Relaxed crystal structures

Ni5Ir4 (I4/mmm), relaxed in r2SCAN:
{"group": "I4/mmm", "cell": {"a": 7.806, "c": 3.644}, "sites": [["Ni", "2a", 0, 0, 0], ["Ni", "8i", 0.3358, 0, 0], ["Ir", "8h", 0.334, 0.334, 0]]}

MoMn3Ni12 (P4/mmm), relaxed in r2SCAN:
{"group": "P4/mmm", "cell": {"a": 3.561, "c": 14.261}, "sites": [["Mo", "1a", 0, 0, 0], ["Mn", "1b", 0, 0, 0.5], ["Mn", "2g", 0, 0, 0.2544], ["Ni", "1c", 0.5, 0.5, 0], ["Ni", "1d", 0.5, 0.5, 0.5], ["Ni", "2h", 0.5, 0.5, 0.2499], ["Ni", "4i", 0, 0.5, 0.1253], ["Ni", "4i", 0, 0.5, 0.3762]]}

MoMn3Ni12 (Im-3m), relaxed in r2SCAN:
{"group": "Im-3m", "cell": {"a": 7.124}, "sites": [["Mo", "2a", 0, 0, 0], ["Mn", "6b", 0, 0.5, 0.5], ["Ni", "24h", 0, 0.2493, 0.2493]]}

MnNi6Al (P4/mmm), relaxed in r2SCAN:
{"group": "P4/mmm", "cell": {"a": 5.004, "c": 3.536}, "sites": [["Mn", "1a", 0, 0, 0], ["Ni", "2f", 0, 0.5, 0], ["Ni", "4k", 0.251, 0.251, 0.5], ["Al", "1c", 0.5, 0.5, 0]]}
